Relaxed crystal structures

FeNi2P2 (P-4m2), relaxed in r2SCAN:
{"group": "P-4m2", "cell": {"a": 3.196, "c": 5.742}, "sites": [["Fe", "1a", 0, 0, 0], ["Ni", "2g", 0, 0.5, 0.6252], ["P", "2g", 0, 0.5, 0.2433]]}

Mn2FeP2 (P-4m2), relaxed in r2SCAN:
{"group": "P-4m2", "cell": {"a": 3.273, "c": 6.104}, "sites": [["Fe", "1a", 0, 0, 0], ["Mn", "2g", 0, 0.5, 0.6327], ["P", "2g", 0, 0.5, 0.2428]]}

Ni2BeP2 (P-4m2), relaxed in r2SCAN:
{"group": "P-4m2", "cell": {"a": 3.214, "c": 5.807}, "sites": [["Be", "1a", 0, 0, 0], ["Ni", "2g", 0, 0.5, 0.6383], ["P", "2g", 0, 0.5, 0.2541]]}

FeNi2P2 (P3m1), relaxed in r2SCAN:
{"group": "P3m1", "cell": {"a": 3.552, "c": 5.441}, "sites": [["Fe", "1c", "2/3", "1/3", 0.069], ["Ni", "1a", 0, 0, 0.3366], ["Ni", "1a", 0, 0, 0.7681], ["P", "1b", "1/3", "2/3", -0.006], ["P", "1c", "2/3", "1/3", 0.4976]]}

FeNi2P2 (C2/m), relaxed in r2SCAN:
{"group": "I2/m", "cell": {"a": 5.826, "b": 3.197, "c": 7.076, "beta": 112.22}, "sites": [["Fe", "2a", 0, 0, 0], ["Ni", "4i", 0.2154, 0, 0.6015], ["P", "4i", 0.5754, 0, 0.8438]]}

FeNi2P2 (C2/m), no spin, relaxed in r2SCAN:
{"group": "I2/m", "cell": {"a": 6.167, "b": 3.643, "c": 5.37, "beta": 111.56}, "sites": [["Fe", "2a", 0, 0, 0], ["Ni", "4i", 0.2172, 0, 0.5373], ["P", "4i", 0.584, 0, 0.8034]]}

VNi2P2 (R-3m), relaxed in r2SCAN:
{"group": "R-3m", "cell": {"a": 3.681, "c": 15.567}, "sites": [["V", "3a", 0, 0, 0], ["Ni", "6c", 0, 0, 0.2145], ["P", "6c", 0, 0, 0.4188]]}

Ni2BeP2 (I4/mmm), relaxed in r2SCAN:
{"group": "I4/mmm", "cell": {"a": 3.75, "c": 8.779}, "sites": [["Be", "2a", 0, 0, 0], ["Ni", "4d", 0, 0.5, 0.25], ["P", "4e", 0, 0, 0.3811]]}
